Relaxed structures from a DFT study of gaseous Ir(acac)(CO)2; name: (acetylacetonato)dicarbonyliridium

They can include metastable forms and fragments. An ion may have rearranged or come apart. Learned potentials proposed many of the starting structures.

The cation of Ir(acac)(CO)2 (7 C, 7 H, 1 Ir and 4 O atoms, charge +1, doublet), relaxed in ωB97X-D3(BJ):
19
pbc="F F F"
Ir -1.46 0.28 1.335
C 1.463 -2.521 -0.078
C 0.691 -1.24 -0.01
O -0.22 -1.225 0.91
C 0.967 -0.184 -0.884
C 0.31 1.05 -0.906
C 0.69 2.11 -1.893
O -0.654 1.393 -0.112
H 2.222 -2.504 -0.869
H 1.947 -2.701 0.895
H 0.764 -3.354 -0.254
H 1.762 -0.336 -1.612
H 0.979 3.022 -1.349
H -0.19 2.36 -2.507
H 1.513 1.791 -2.543
C -2.214 -0.834 2.723
O -2.625 -1.516 3.519
C -2.639 1.762 1.72
O -3.306 2.648 1.915

The anion of Ir(acac)(CO)2 (7 C, 7 H, 1 Ir and 4 O atoms, charge -1, doublet), relaxed in ωB97X-D3(BJ):
19
pbc="F F F"
Ir -1.537 0.253 1.304
C 1.469 -2.539 -0.066
C 0.649 -1.277 -0.076
O -0.392 -1.321 0.769
C 0.964 -0.187 -0.89
C 0.268 1.022 -0.972
C 0.692 2.134 -1.893
O -0.827 1.321 -0.256
H 2.305 -2.485 -0.783
H 1.885 -2.733 0.941
H 0.846 -3.416 -0.324
H 1.849 -0.289 -1.528
H 0.922 3.054 -1.323
H -0.122 2.395 -2.597
H 1.582 1.857 -2.481
C -2.18 -0.729 2.715
O -2.57 -1.351 3.609
C -2.578 1.689 1.776
O -3.223 2.602 2.074
